Relaxed point defects in GaNZn2O2 (Cmc21)

Each is one defect in a periodic cell, named by the atoms that it adds and removes. Nearby atoms may have rearranged, and its site needn't be the most stable one. Unless it was free, the lattice is the bulk crystal's, which may come from another functional.

N in place of one Zn atom (Ga12N13O24Zn23, charge +1), loosely relaxed in r2SCAN:
72
Lattice="-9.6125 0 0 -4.8062 -8.3799 0 0 0 10.4173" pbc="T T T"
Zn -8.06 -0.864 0.039
Zn -4.803 -0.901 0.043
Zn -1.549 -0.862 0.036
Ga -6.692 -3.619 0.126
Ga -2.924 -3.623 0.124
N -9.615 -3.801 1.903
N -6.409 -3.778 1.946
N -3.207 -3.779 1.945
O -11.213 -6.446 2.007
O -8.022 -6.446 2.007
O -8.016 -0.923 2.005
O -4.809 -0.906 2.011
O -1.603 -0.923 2.003
O -4.812 -6.424 2.281
Zn -12.829 -7.445 2.605
Zn -9.618 -7.44 2.636
Zn -6.41 -7.445 2.605
Ga -11.198 -4.635 2.617
Ga -8.032 -4.633 2.615
Ga -4.809 -4.612 2.638
Zn -9.618 -1.934 2.599
Zn -6.411 -1.886 2.614
Zn -3.21 -1.887 2.614
N -11.205 -4.582 4.52
N -8.017 -4.582 4.518
O -12.782 -7.489 4.607
O -9.612 -7.467 4.607
O -6.44 -7.489 4.608
N -4.805 -4.535 4.57
O -9.606 -1.934 4.611
O -6.402 -1.907 4.62
O -3.201 -1.908 4.618
Zn -4.803 -6.49 5.02
Zn -11.209 -6.453 5.185
Zn -8.012 -6.453 5.183
Ga -9.61 -3.765 5.207
Ga -6.44 -3.735 5.166
Ga -3.169 -3.734 5.168
Zn -8.017 -0.929 5.249
Zn -1.582 -0.932 5.247
Zn -4.799 -0.913 5.256
O -4.81 -6.505 7.119
N -9.615 -3.801 7.125
N -6.424 -3.795 7.126
N -3.19 -3.794 7.125
O -11.215 -6.45 7.199
O -8.026 -6.448 7.196
O -8.016 -0.945 7.215
O -4.81 -0.915 7.233
O -1.602 -0.947 7.211
Ga -4.807 -4.678 7.366
Zn -12.819 -7.469 7.826
Zn -6.426 -7.468 7.819
Ga -11.203 -4.636 7.784
Ga -8.026 -4.636 7.785
Zn -9.618 -1.94 7.806
Zn -6.412 -1.919 7.795
Zn -3.21 -1.918 7.796
Zn -9.62 -7.443 7.855
O -12.659 -7.537 9.724
O -6.588 -7.544 9.712
N -11.206 -4.607 9.712
N -8.02 -4.606 9.713
O -9.618 -7.465 9.822
N -4.772 -5.004 9.804
O -9.611 -1.952 9.836
O -6.382 -1.959 9.825
O -3.236 -1.963 9.823
N -4.802 -6.059 10.248
Zn -11.227 -6.48 10.405
Zn -8.001 -6.481 10.406
Ga -9.612 -3.784 10.41

N in place of one Zn atom (Ga12N13O24Zn23, charge +3), loosely relaxed in r2SCAN:
72
Lattice="-9.6125 0 0 -4.8062 -8.3799 0 0 0 10.4173" pbc="T T T"
Zn -8.07 -0.852 0.041
Zn -8.225 -6.361 0.093
Ga -3.065 -3.827 0.073
Ga -6.646 -3.651 0.099
Zn -1.615 -1.238 0.144
Zn -4.825 -0.964 0.072
N -9.62 -3.789 1.895
N -6.414 -3.779 1.931
N -3.208 -3.801 1.929
O -11.204 -6.465 1.99
O -8.023 -6.461 2.02
O -4.82 -6.433 2.046
O -8.022 -0.907 1.987
O -4.814 -0.917 2.021
O -1.625 -0.898 2.006
Zn -12.841 -7.429 2.592
Zn -6.389 -7.427 2.635
Ga -11.202 -4.64 2.604
Ga -8.031 -4.609 2.613
Ga -4.815 -4.627 2.596
Zn -9.601 -1.929 2.61
Zn -6.427 -1.896 2.62
Zn -3.238 -1.927 2.625
Zn -9.638 -7.467 2.681
N -11.209 -4.599 4.512
N -8.013 -4.584 4.517
N -4.808 -4.574 4.524
O -12.796 -7.489 4.58
O -9.616 -7.484 4.64
O -6.422 -7.49 4.644
O -9.605 -1.933 4.612
O -6.41 -1.926 4.626
O -3.204 -1.935 4.625
Zn -4.774 -6.477 5.047
Zn -8.039 -6.449 5.148
Zn -11.218 -6.465 5.181
Ga -9.617 -3.774 5.189
Ga -6.422 -3.756 5.163
Ga -3.184 -3.772 5.163
Zn -1.595 -0.974 5.223
Zn -8.01 -0.928 5.241
Zn -4.807 -0.942 5.257
N -9.623 -3.799 7.111
N -6.426 -3.803 7.132
N -3.194 -3.81 7.127
O -11.224 -6.472 7.217
O -8.04 -6.452 7.228
O -4.794 -6.486 7.155
O -8.019 -0.914 7.231
O -4.811 -0.931 7.239
O -1.621 -0.929 7.259
Zn -6.43 -7.441 7.447
Ga -4.809 -4.655 7.469
Zn -12.81 -7.46 7.822
Zn -9.638 -7.468 7.831
Ga -11.202 -4.643 7.772
Ga -8.038 -4.615 7.768
Zn -9.611 -1.942 7.757
Zn -6.422 -1.925 7.771
Zn -3.232 -1.946 7.785
N -11.191 -4.637 9.696
N -8.022 -4.612 9.697
O -9.597 -7.512 9.824
O -12.896 -7.387 9.802
N -4.759 -5.009 9.83
O -3.256 -2.039 9.83
O -9.613 -1.931 9.795
O -6.437 -1.934 9.817
O -5.85 -7.001 9.934
N -4.929 -6.194 10.091
Zn -11.244 -6.492 10.411
Ga -9.631 -3.774 10.406

N in place of one Zn atom (Ga12N13O24Zn23, charge -1), loosely relaxed in r2SCAN:
72
Lattice="-9.6125 0 0 -4.8062 -8.3799 0 0 0 10.4173" pbc="T T T"
Ga -2.946 -3.748 0.013
Zn -4.786 -0.989 0.039
Zn -8.01 -0.89 0.02
Zn -1.555 -0.875 0.027
Ga -6.732 -3.748 0.132
N -5.214 -4.992 0.158
N -9.625 -3.812 1.906
N -3.165 -3.795 1.884
O -11.204 -6.468 2.007
O -8.031 -6.451 2.011
N -6.507 -3.722 2.002
O -1.619 -0.953 2.005
O -8.004 -0.933 2
O -4.803 -0.93 2.02
O -4.831 -6.538 2.397
Ga -4.829 -4.678 2.381
Zn -12.809 -7.466 2.605
Zn -9.615 -7.461 2.629
Zn -6.453 -7.488 2.615
Ga -11.217 -4.636 2.595
Ga -8.056 -4.635 2.644
Zn -3.212 -1.96 2.599
Zn -9.611 -1.937 2.56
Zn -6.412 -1.888 2.66
N -4.807 -4.535 4.419
N -11.211 -4.601 4.505
N -8.019 -4.608 4.544
O -12.774 -7.504 4.626
O -9.614 -7.494 4.606
O -6.455 -7.509 4.635
O -9.602 -1.939 4.587
O -3.197 -1.927 4.613
O -6.407 -1.92 4.662
Zn -4.808 -6.445 4.972
Ga -3.219 -3.786 5.148
Zn -11.21 -6.467 5.189
Zn -8.018 -6.477 5.205
Ga -9.619 -3.774 5.183
Ga -6.388 -3.787 5.163
Zn -1.585 -0.955 5.25
Zn -8.02 -0.938 5.268
Zn -4.792 -0.942 5.267
O -4.809 -6.477 7.098
N -9.615 -3.789 7.089
N -6.417 -3.82 7.105
N -3.19 -3.811 7.082
O -11.201 -6.477 7.2
O -8.036 -6.474 7.212
O -8.01 -0.94 7.231
O -4.805 -0.932 7.245
O -1.594 -0.939 7.212
Ga -4.803 -4.662 7.657
Zn -6.382 -7.448 7.849
Ga -11.199 -4.639 7.755
Ga -8.031 -4.633 7.76
Zn -6.414 -1.958 7.801
Zn -3.191 -1.952 7.788
Zn -9.614 -1.943 7.811
Zn -9.622 -7.464 7.904
Zn -12.86 -7.443 7.859
N -4.462 -4.657 9.627
O -6.499 -7.53 9.743
N -11.112 -4.643 9.667
N -8.095 -4.634 9.672
O -12.678 -7.536 9.751
O -9.595 -1.951 9.833
O -6.382 -2.034 9.833
O -3.174 -1.972 9.81
O -9.593 -7.525 9.865
Zn -11.222 -6.494 10.384
Zn -7.949 -6.491 10.384
Ga -9.614 -3.789 10.404

N in place of one Zn atom (Ga12N13O24Zn23, charge -3), loosely relaxed in r2SCAN:
72
Lattice="-9.6125 0 0 -4.8062 -8.3799 0 0 0 10.4173" pbc="T T T"
Zn -4.824 -6.467 0.034
Zn -11.302 -6.293 0.012
Zn -7.048 -0.598 0.134
N -10.2 -7.827 0.182
N -9.629 -3.796 1.9
N -6.436 -3.817 1.886
N -3.225 -3.784 1.904
O -7.997 -6.462 1.964
O -7.914 -0.865 1.988
O -1.584 -0.91 1.998
Zn -9.675 -7.574 2.069
O -4.845 -6.449 2.064
O -11.329 -6.377 2.168
Zn -9.537 -1.891 2.448
Zn -6.455 -7.465 2.64
Ga -11.236 -4.566 2.629
Ga -8.041 -4.639 2.564
Ga -4.82 -4.589 2.587
Zn -6.408 -1.986 2.612
Zn -3.176 -1.934 2.58
Zn -12.854 -7.443 2.694
O -4.801 -0.955 2.79
N -11.228 -4.557 4.544
N -8.028 -4.603 4.482
N -4.811 -4.58 4.509
O -9.597 -1.929 4.538
O -6.4 -7.484 4.618
O -12.853 -7.472 4.668
O -6.51 -2.007 4.658
O -3.098 -1.977 4.652
O -9.632 -7.396 4.826
Zn -4.803 -0.933 4.936
Zn -8.022 -6.456 5.167
Zn -11.226 -6.432 5.171
Zn -4.824 -6.435 5.206
Ga -9.611 -3.756 5.183
Ga -6.434 -3.817 5.201
Ga -3.213 -3.765 5.236
Zn -1.563 -0.957 5.269
Zn -8.03 -0.945 5.256
O -4.834 -1.008 7.004
N -6.429 -3.875 7.099
N -9.618 -3.786 7.106
N -3.237 -3.804 7.141
O -7.99 -6.47 7.201
O -4.823 -6.473 7.212
O -11.256 -6.446 7.247
O -8.037 -0.899 7.201
O -1.599 -0.935 7.229
Zn -9.643 -7.544 7.62
Zn -6.398 -1.962 7.707
Ga -11.232 -4.593 7.798
Ga -8.036 -4.641 7.804
Ga -4.826 -4.632 7.821
Zn -12.841 -7.467 7.905
Zn -6.422 -7.476 7.86
Zn -9.586 -1.929 7.903
Zn -3.291 -1.897 7.855
O -9.181 -7.819 9.502
O -6.61 -2.149 9.602
N -8.063 -4.679 9.719
N -4.836 -4.624 9.736
N -11.244 -4.538 9.708
O -6.351 -7.499 9.822
O -12.897 -7.419 9.832
O -9.651 -1.958 9.842
O -3.164 -1.986 9.793
Zn -7.989 -6.528 10.317
Ga -6.458 -3.798 10.367
Ga -9.616 -3.742 10.382
Ga -3.253 -3.721 10.388
Zn -1.636 -0.985 10.396

N in place of one Zn atom (Ga12N13O24Zn23, charge +2, atomic moments summing to 0.9 μB), loosely relaxed in r2SCAN:
72
Lattice="-9.6125 0 0 -4.8062 -8.3799 0 0 0 10.4173" pbc="T T T"
Ga -3.141 -3.875 0.045
Ga -6.58 -3.707 0.049
Zn -8.029 -0.897 0.038
Zn -8.144 -6.358 0.066
Zn -1.622 -1.238 0.131
Zn -4.81 -0.964 0.062
N -9.631 -3.793 1.905
N -6.418 -3.793 1.91
N -3.22 -3.813 1.92
O -11.199 -6.467 1.994
O -8.019 -6.459 2.011
O -8.023 -0.926 1.997
O -4.811 -0.924 2.018
O -1.634 -0.904 1.998
O -4.835 -6.44 2.138
Zn -12.836 -7.439 2.571
Zn -6.407 -7.442 2.648
Ga -11.22 -4.638 2.602
Ga -8.032 -4.606 2.604
Ga -4.823 -4.62 2.61
Zn -9.612 -1.932 2.608
Zn -6.424 -1.919 2.604
Zn -3.236 -1.949 2.625
Zn -9.629 -7.467 2.662
N -11.228 -4.596 4.516
N -8.023 -4.584 4.512
N -4.817 -4.565 4.53
O -12.797 -7.489 4.571
O -9.612 -7.483 4.626
O -9.626 -1.932 4.613
O -6.414 -1.931 4.614
O -3.205 -1.938 4.633
O -6.429 -7.49 4.652
Zn -4.779 -6.47 5.055
Zn -11.22 -6.466 5.177
Zn -8.034 -6.446 5.167
Ga -9.63 -3.777 5.188
Ga -6.428 -3.763 5.176
Ga -3.203 -3.778 5.196
Zn -8.016 -0.932 5.221
Zn -4.815 -0.943 5.247
Zn -1.606 -0.961 5.25
O -4.778 -6.477 7.14
N -9.638 -3.796 7.11
N -6.434 -3.802 7.122
N -3.214 -3.815 7.149
O -11.209 -6.468 7.202
O -8.029 -6.449 7.232
O -8.027 -0.927 7.199
O -4.816 -0.927 7.228
O -1.627 -0.903 7.284
Zn -6.402 -7.41 7.574
Ga -4.833 -4.657 7.587
Zn -12.803 -7.467 7.822
Zn -9.632 -7.466 7.833
Ga -11.213 -4.645 7.786
Ga -8.045 -4.605 7.773
Zn -9.615 -1.937 7.766
Zn -6.429 -1.924 7.767
Zn -3.236 -1.945 7.79
O -12.709 -7.513 9.75
N -4.836 -4.875 9.747
N -11.204 -4.64 9.708
N -8.044 -4.589 9.696
O -9.519 -7.516 9.819
O -5.929 -6.85 9.815
O -6.392 -1.969 9.807
O -3.25 -2.049 9.828
O -9.614 -1.935 9.802
N -4.955 -6.098 10.155
Zn -11.2 -6.506 10.401
Ga -9.642 -3.781 10.415

N in place of one Zn atom (Ga12N13O24Zn23, charge -2, atomic moments summing to 0.7 μB), relaxed in r2SCAN:
72
Lattice="-9.6125 0 0 -4.8062 -8.3799 0 0 0 10.4173" pbc="T T T"
Zn -4.804 -6.408 0.031
Zn -7.958 -0.951 0.017
Zn -1.664 -0.958 0.007
N -9.936 -7.666 0.162
N -9.63 -3.823 1.911
N -6.429 -3.799 1.888
N -3.214 -3.803 1.895
O -7.944 -6.439 1.997
O -8.041 -0.905 2.012
O -1.599 -0.909 2.005
O -11.32 -6.428 2.084
O -4.821 -6.446 2.051
Zn -9.626 -7.546 2.206
Ga -11.241 -4.616 2.608
Ga -8.017 -4.614 2.588
Ga -4.821 -4.581 2.589
Zn -9.627 -1.951 2.569
Zn -6.451 -1.952 2.572
Zn -3.185 -1.957 2.575
Zn -12.846 -7.466 2.694
Zn -6.411 -7.469 2.67
O -4.817 -0.993 2.716
N -11.228 -4.583 4.526
N -8.018 -4.579 4.504
N -4.817 -4.568 4.512
O -6.388 -7.483 4.639
O -9.609 -7.378 4.606
O -6.51 -1.976 4.646
O -3.109 -1.975 4.649
O -9.621 -1.942 4.599
O -12.84 -7.483 4.669
Zn -4.809 -0.92 4.9
Zn -8.017 -6.45 5.137
Zn -11.2 -6.458 5.155
Zn -4.81 -6.424 5.196
Ga -9.622 -3.782 5.199
Ga -6.426 -3.775 5.216
Ga -3.206 -3.773 5.223
Zn -8.033 -0.957 5.275
Zn -1.59 -0.948 5.282
O -4.82 -0.965 7
N -9.624 -3.806 7.123
N -6.419 -3.815 7.125
N -3.217 -3.816 7.131
O -11.226 -6.479 7.233
O -7.982 -6.454 7.176
O -4.818 -6.453 7.209
O -8.044 -0.927 7.236
O -1.602 -0.918 7.244
Zn -9.603 -7.525 7.63
Zn -12.843 -7.464 7.839
Ga -11.23 -4.624 7.805
Ga -8.018 -4.625 7.798
Ga -4.819 -4.611 7.81
Zn -6.371 -1.918 7.79
Zn -3.279 -1.913 7.817
Zn -6.412 -7.455 7.855
Zn -9.631 -1.95 7.856
O -9.052 -7.745 9.527
N -11.231 -4.627 9.719
N -8.018 -4.615 9.716
N -4.82 -4.584 9.725
O -6.507 -1.975 9.737
O -12.937 -7.494 9.797
O -6.297 -7.492 9.822
O -3.099 -2.007 9.751
O -9.616 -1.965 9.859
Zn -11.396 -6.441 10.408
Zn -7.825 -6.425 10.407
Ga -9.626 -3.812 10.405
Ga -6.413 -3.711 10.375
Ga -3.216 -3.731 10.384

N in place of one Ga atom (Ga11N13O24Zn24, charge +2), loosely relaxed in r2SCAN:
72
Lattice="-9.6125 0 0 -4.8062 -8.3799 0 0 0 10.4173" pbc="T T T"
Zn -11.186 -6.568 0.032
Zn -8.036 -6.593 0.043
Zn -4.804 -6.418 -0.001
Ga -6.397 -3.691 0.046
Ga -3.199 -3.692 0.045
Zn -4.804 -0.982 0.039
N -9.606 -4.302 0.112
N -9.611 -4.046 1.447
N -6.404 -3.799 1.921
N -3.209 -3.798 1.921
O -11.204 -6.494 2.007
O -8.033 -6.494 2.012
O -4.811 -6.454 2.022
O -7.985 -0.923 1.969
O -4.807 -0.93 2.011
O -1.633 -0.917 1.973
Zn -9.617 -1.854 2.419
Ga -11.266 -4.67 2.538
Ga -7.961 -4.67 2.536
Ga -4.806 -4.622 2.632
Zn -6.408 -1.931 2.618
Zn -3.209 -1.931 2.619
Zn -12.837 -7.47 2.651
Zn -9.621 -7.497 2.709
Zn -6.399 -7.466 2.659
N -11.188 -4.581 4.445
N -8.035 -4.58 4.444
O -9.607 -1.941 4.438
O -12.808 -7.455 4.616
O -6.416 -7.453 4.622
N -4.805 -4.569 4.553
O -6.41 -1.945 4.626
O -3.189 -1.944 4.627
O -9.612 -7.481 4.667
Ga -9.611 -3.734 5.142
Zn -11.209 -6.438 5.202
Zn -8.016 -6.437 5.203
Zn -4.804 -6.446 5.199
Ga -6.433 -3.78 5.216
Ga -3.175 -3.779 5.217
Zn -8.028 -0.939 5.2
Zn -1.568 -0.94 5.202
Zn -4.799 -0.965 5.258
N -9.615 -3.692 7.059
O -4.814 -6.429 7.221
N -6.459 -3.816 7.182
N -3.158 -3.816 7.184
O -8 -0.867 7.162
O -4.807 -0.932 7.234
O -1.616 -0.867 7.164
O -11.189 -6.398 7.265
O -8.051 -6.397 7.266
Zn -9.621 -7.474 7.822
Zn -12.824 -7.422 7.812
Zn -6.419 -7.422 7.813
Ga -11.114 -4.566 7.793
Ga -8.117 -4.565 7.792
Ga -4.809 -4.603 7.806
Zn -9.616 -1.852 7.838
Zn -6.441 -1.911 7.759
Zn -3.176 -1.912 7.764
N -4.802 -4.546 9.735
O -9.608 -1.702 9.749
O -9.615 -7.508 9.817
O -12.793 -7.361 9.801
O -6.427 -7.365 9.802
O -6.433 -1.931 9.803
O -3.173 -1.929 9.806
N -10.803 -4.527 9.892
N -8.424 -4.528 9.894
Zn -8.033 -0.88 10.387
Zn -1.567 -0.886 10.394

N in place of one Ga atom (Ga11N13O24Zn24, charge +1, atomic moments summing to 0.8 μB), loosely relaxed in r2SCAN:
72
Lattice="-9.6125 0 0 -4.8062 -8.3799 0 0 0 10.4173" pbc="T T T"
Zn -11.161 -6.519 0.018
Zn -8.056 -6.514 0.01
Ga -6.451 -3.708 0.035
Ga -3.156 -3.709 0.031
Zn -4.798 -0.991 0.042
N -9.608 -4.188 0.11
N -9.611 -3.976 1.502
N -6.414 -3.813 1.922
N -3.202 -3.813 1.919
O -11.209 -6.517 2.02
O -8.028 -6.515 2.014
O -4.812 -6.463 2.02
O -4.806 -0.95 2.02
O -7.993 -0.932 1.975
O -1.621 -0.929 1.977
Zn -9.614 -1.971 2.336
Ga -11.239 -4.681 2.528
Ga -7.989 -4.682 2.529
Zn -12.841 -7.484 2.646
Zn -6.399 -7.48 2.649
Ga -4.807 -4.626 2.615
Zn -6.418 -1.944 2.609
Zn -3.197 -1.945 2.609
Zn -9.617 -7.507 2.698
N -11.19 -4.586 4.448
N -8.034 -4.585 4.449
O -9.607 -1.952 4.421
N -4.805 -4.572 4.544
O -12.809 -7.458 4.62
O -6.416 -7.456 4.622
O -6.411 -1.95 4.625
O -3.19 -1.949 4.625
O -9.611 -7.486 4.668
Ga -9.612 -3.738 5.149
Zn -11.207 -6.44 5.21
Zn -8.017 -6.438 5.213
Zn -4.805 -6.448 5.197
Ga -6.434 -3.786 5.219
Ga -3.175 -3.785 5.219
Zn -8.039 -0.951 5.184
Zn -1.559 -0.949 5.183
Zn -4.799 -0.969 5.254
N -9.619 -3.689 7.069
O -4.814 -6.429 7.222
N -6.463 -3.816 7.182
N -3.156 -3.816 7.182
O -7.994 -0.86 7.152
O -4.807 -0.928 7.229
O -1.621 -0.86 7.151
O -11.188 -6.388 7.268
O -8.053 -6.384 7.269
Zn -9.622 -7.468 7.837
Zn -12.819 -7.418 7.826
Zn -6.427 -7.417 7.825
Ga -11.113 -4.553 7.846
Ga -4.81 -4.597 7.815
Ga -8.121 -4.548 7.843
Zn -6.44 -1.911 7.766
Zn -3.176 -1.911 7.768
Zn -9.617 -1.845 7.831
N -4.806 -4.538 9.742
O -9.607 -1.64 9.727
O -9.609 -7.532 9.819
O -12.781 -7.354 9.809
O -6.439 -7.357 9.807
O -6.429 -1.93 9.804
O -3.17 -1.929 9.805
N -10.836 -4.556 9.905
N -8.381 -4.536 9.902
Zn -4.805 -6.418 10.41
Zn -8.019 -0.869 10.394
Zn -1.58 -0.87 10.4

Zn in place of one O atom (Ga12N12O23Zn25, charge +2), relaxed in r2SCAN:
72
Lattice="-9.6125 0 0 -4.8062 -8.3799 0 0 0 10.4173" pbc="T T T"
Zn -8.018 -0.929 0.045
Zn -1.578 -0.929 0.042
Zn -4.774 -1.01 1.413
N -9.611 -3.793 1.911
N -6.406 -3.773 1.914
N -3.199 -3.784 1.92
O -11.205 -6.463 2.028
O -8.02 -6.461 2.023
O -4.809 -6.431 2.006
O -8.012 -0.897 2.033
O -1.594 -0.897 2.031
Zn -12.839 -7.419 2.648
Ga -11.198 -4.618 2.599
Ga -8.021 -4.609 2.595
Ga -4.804 -4.602 2.603
Zn -9.607 -1.941 2.593
Zn -6.39 -7.421 2.652
Zn -6.614 -2.024 2.749
Zn -9.611 -7.317 2.774
Zn -2.956 -2.05 2.767
N -11.209 -4.587 4.513
N -8.01 -4.59 4.508
N -4.803 -4.588 4.513
O -12.823 -7.469 4.614
O -6.4 -7.473 4.617
O -9.605 -1.94 4.607
O -9.613 -7.496 4.7
O -6.409 -1.933 4.691
O -3.186 -1.935 4.7
Zn -11.249 -6.44 5.196
Zn -7.973 -6.442 5.196
Zn -4.804 -6.448 5.206
Ga -9.606 -3.782 5.211
Ga -6.404 -3.822 5.219
Ga -3.203 -3.824 5.227
Zn -4.797 -0.962 5.308
Zn -8.046 -0.912 5.256
Zn -1.543 -0.913 5.269
N -9.613 -3.8 7.128
N -6.41 -3.83 7.124
N -3.205 -3.828 7.133
O -11.26 -6.442 7.21
O -7.978 -6.447 7.209
O -4.812 -6.449 7.226
O -8.046 -0.878 7.225
O -1.572 -0.882 7.236
O -4.808 -0.908 7.353
Zn -9.621 -7.299 7.736
Zn -6.549 -1.991 7.69
Zn -3.073 -1.99 7.701
Ga -11.209 -4.61 7.817
Ga -8.016 -4.612 7.813
Ga -4.809 -4.618 7.817
Zn -9.612 -1.945 7.819
Zn -12.845 -7.427 7.887
Zn -6.393 -7.427 7.887
Zn -4.809 -0.95 9.417
N -11.209 -4.588 9.735
N -8.008 -4.592 9.73
N -4.801 -4.573 9.734
O -9.616 -7.456 9.79
O -9.606 -1.93 9.837
O -6.426 -1.932 9.805
O -3.189 -1.926 9.83
O -12.812 -7.47 9.858
O -6.41 -7.47 9.858
Zn -8.005 -6.45 10.402
Zn -11.218 -6.447 10.409
Zn -4.804 -6.439 10.402
Ga -9.605 -3.776 10.411
Ga -6.408 -3.783 10.401
Ga -3.195 -3.785 10.412

Zn in place of one O atom (Ga12N12O23Zn25, charge +4), loosely relaxed in r2SCAN:
72
Lattice="-9.6125 0 0 -4.8062 -8.3799 0 0 0 10.4173" pbc="T T T"
Zn -1.618 -0.897 0.051
Zn -11.054 -8.351 0.959
N -9.583 -3.794 1.895
N -6.386 -3.791 1.898
N -3.188 -3.791 1.893
O -7.741 -0.799 1.939
O -11.19 -6.555 2.004
O -8.014 -6.48 2.016
O -4.808 -6.436 1.996
O -1.538 -0.885 2.029
Ga -11.19 -4.609 2.571
Ga -7.984 -4.62 2.588
Ga -4.791 -4.604 2.597
Zn -9.567 -1.937 2.56
Zn -6.387 -7.414 2.681
Zn -2.879 -2.078 2.715
Zn -12.927 -7.369 2.782
Zn -6.635 -2.148 2.824
Zn -9.553 -7.038 2.972
N -11.193 -4.617 4.481
N -7.992 -4.617 4.498
N -4.799 -4.601 4.5
O -9.555 -1.93 4.548
O -6.401 -7.464 4.63
O -3.183 -1.927 4.628
O -12.823 -7.478 4.694
O -6.387 -1.93 4.706
O -9.613 -7.51 4.781
Zn -4.824 -6.438 5.247
Ga -9.586 -3.785 5.166
Ga -6.39 -3.838 5.232
Ga -3.199 -3.821 5.179
Zn -1.529 -0.921 5.222
Zn -11.257 -6.435 5.269
Zn -7.945 -6.443 5.277
Zn -8.025 -0.931 5.32
Zn -4.763 -0.991 5.357
N -9.601 -3.803 7.076
N -6.418 -3.834 7.132
N -3.214 -3.824 7.078
O -1.573 -0.868 7.178
O -8.026 -6.471 7.278
O -11.249 -6.445 7.288
O -4.831 -6.443 7.254
O -8.039 -0.894 7.287
O -4.805 -0.929 7.413
Ga -11.209 -4.561 7.749
Zn -9.654 -1.959 7.74
Zn -6.515 -1.997 7.706
Zn -3.051 -1.993 7.665
Zn -12.874 -7.423 7.846
Zn -9.641 -7.382 7.764
Ga -8.026 -4.616 7.812
Ga -4.804 -4.605 7.808
Zn -6.408 -7.442 7.889
Zn -4.724 -1.083 9.561
N -8.02 -4.603 9.732
N -4.801 -4.557 9.726
N -11.216 -4.478 9.667
O -9.715 -1.965 9.775
O -3.099 -1.951 9.753
O -12.797 -7.488 9.888
O -6.438 -7.451 9.861
O -6.453 -1.886 9.869
O -9.753 -7.583 10.063
Zn -11.313 -6.263 10.158
Zn -8.192 -1.004 10.212
Zn -8.038 -6.459 10.415
Zn -4.84 -6.421 10.399
Ga -9.605 -3.778 10.393
Ga -6.414 -3.781 10.396
Ga -3.211 -3.741 10.39

Zn in place of one O atom (Ga12N12O23Zn25, charge -2), loosely relaxed in r2SCAN:
72
Lattice="-9.6125 0 0 -4.8062 -8.3799 0 0 0 10.4173" pbc="T T T"
Zn -4.797 -6.453 0.009
Zn -1.598 -0.96 0.005
N -9.628 -3.766 1.906
N -6.438 -3.777 1.901
N -3.224 -3.804 1.864
Zn -5.05 -0.655 1.897
O -8.092 -6.445 2.048
O -4.84 -6.435 2.027
O -11.27 -6.333 1.983
O -8.081 -0.912 1.984
O -1.597 -0.894 1.989
Zn -3.215 -1.935 2.466
Zn -12.79 -7.43 2.607
Zn -6.455 -7.428 2.612
Ga -8.043 -4.604 2.578
Ga -4.82 -4.583 2.578
Ga -11.246 -4.542 2.58
Zn -9.665 -1.918 2.592
Zn -6.712 -2.046 2.794
Zn -9.759 -7.116 3.051
N -8.023 -4.558 4.497
N -4.826 -4.562 4.496
N -11.228 -4.544 4.498
O -3.199 -1.919 4.544
O -12.858 -7.45 4.599
O -6.412 -7.449 4.587
O -9.629 -1.926 4.606
O -6.515 -1.95 4.737
O -9.615 -7.275 4.996
Zn -4.844 -0.869 5.011
Zn -4.823 -6.428 5.186
Ga -9.624 -3.763 5.209
Ga -6.421 -3.796 5.231
Ga -3.224 -3.74 5.167
Zn -1.626 -0.916 5.196
Zn -11.348 -6.371 5.26
Zn -7.91 -6.378 5.27
Zn -8.09 -0.878 5.294
N -9.613 -3.804 7.126
N -6.417 -3.832 7.127
N -3.215 -3.832 7.075
O -4.807 -0.94 7.068
O -4.821 -6.456 7.21
O -11.285 -6.436 7.243
O -8.038 -0.894 7.247
O -1.571 -0.882 7.168
O -7.956 -6.43 7.259
Zn -9.625 -7.452 7.649
Zn -3.194 -1.931 7.607
Zn -6.406 -1.929 7.676
Ga -11.227 -4.604 7.81
Ga -8.017 -4.608 7.844
Ga -4.809 -4.619 7.802
Zn -9.631 -1.934 7.809
Zn -6.398 -7.457 7.898
Zn -12.851 -7.439 7.902
O -9.587 -7.49 9.625
O -3.032 -2.042 9.584
N -11.191 -4.633 9.718
N -4.805 -4.598 9.719
O -6.417 -1.977 9.678
N -8.012 -4.607 9.756
O -9.581 -1.939 9.821
O -12.82 -7.474 9.862
O -6.41 -7.47 9.872
Zn -4.644 -1.045 10.144
Zn -11.14 -6.521 10.388
Zn -8.069 -6.498 10.394
Ga -9.616 -3.779 10.402
Ga -6.403 -3.754 10.381
Ga -3.179 -3.798 10.366
Zn -7.938 -0.96 10.415
